Relaxed structures: GaS on MgAl2Se4

In the stack, the two sheets are strained by up to about 3% to share a cell.

The stack (Al14Ga18Mg7S18Se28), relaxed in r2SCAN+rVV10:
85
Lattice="10.4842 0 0 -5.2421 9.0795 0 0 0 31.7206" pbc="T T F"
Se 6.74 1.297 7.05
Se 2.995 2.593 7.05
Se -0.748 3.891 7.049
Se 5.989 5.188 7.05
Se 2.245 6.486 7.049
Se -1.499 7.781 7.049
Se 0 0 7.053
Al 4.493 0.863 8.07
Al 0.748 2.162 8.069
Al 7.489 3.459 8.07
Al 3.742 4.756 8.07
Al -0.001 6.053 8.073
Al -3.744 7.349 8.068
Al 2.994 8.647 8.069
Se 4.487 0.873 10.365
Se 0.746 2.161 10.364
Se 7.484 3.449 10.365
Se 3.755 4.756 10.365
Se -0.001 6.052 10.368
Se -3.744 7.352 10.363
Se 2.996 8.643 10.364
Mg 10.483 -0.001 11.787
Mg 6.738 1.277 11.794
Mg 2.98 2.609 11.793
Mg -0.763 3.879 11.79
Mg 6.01 5.195 11.793
Mg 2.265 6.478 11.789
Mg -1.504 7.8 11.789
Se 2.244 0.438 13.214
Se 8.982 1.724 13.215
Se 5.241 3.025 13.206
Se 1.487 4.328 13.211
Se -2.237 5.626 13.21
Se 4.498 6.918 13.211
Se 0.748 8.206 13.209
Al 2.245 0.43 15.508
Al 8.986 1.728 15.509
Al 5.239 3.023 15.499
Al 1.498 4.326 15.505
Al -2.243 5.618 15.503
Al 4.492 6.922 15.505
Al 0.745 8.215 15.502
Se 0.002 0 16.531
Se 6.733 1.291 16.52
Se 2.989 2.597 16.517
Se -0.746 3.887 16.528
Se 5.994 5.187 16.504
Se 2.247 6.494 16.523
Se -1.5 7.778 16.529
S 0.312 2.187 20.076
S 3.814 2.184 20.101
S 7.306 2.197 20.096
S -1.44 5.223 20.084
S 2.057 5.203 20.089
S 5.547 5.214 20.111
S -3.187 8.243 20.08
S 0.315 8.242 20.077
S 3.801 8.238 20.081
Ga 0.306 0.171 21.196
Ga 3.806 0.163 21.201
Ga 7.299 0.171 21.2
Ga -1.43 3.203 21.201
Ga 2.056 3.19 21.204
Ga 5.555 3.195 21.216
Ga -3.184 6.229 21.206
Ga 0.31 6.225 21.198
Ga 3.795 6.225 21.208
Ga 0.31 0.171 23.635
Ga 3.805 0.168 23.638
Ga 7.301 0.171 23.637
Ga -1.433 3.199 23.638
Ga 2.057 3.195 23.639
Ga 5.554 3.196 23.644
Ga -3.184 6.226 23.64
Ga 0.311 6.224 23.637
Ga 3.802 6.225 23.641
S 0.312 2.187 24.756
S 3.806 2.186 24.755
S 7.306 2.189 24.754
S -1.434 5.216 24.755
S 2.058 5.213 24.755
S 5.554 5.216 24.755
S -3.184 8.243 24.756
S 0.314 8.241 24.754
S 3.807 8.242 24.755
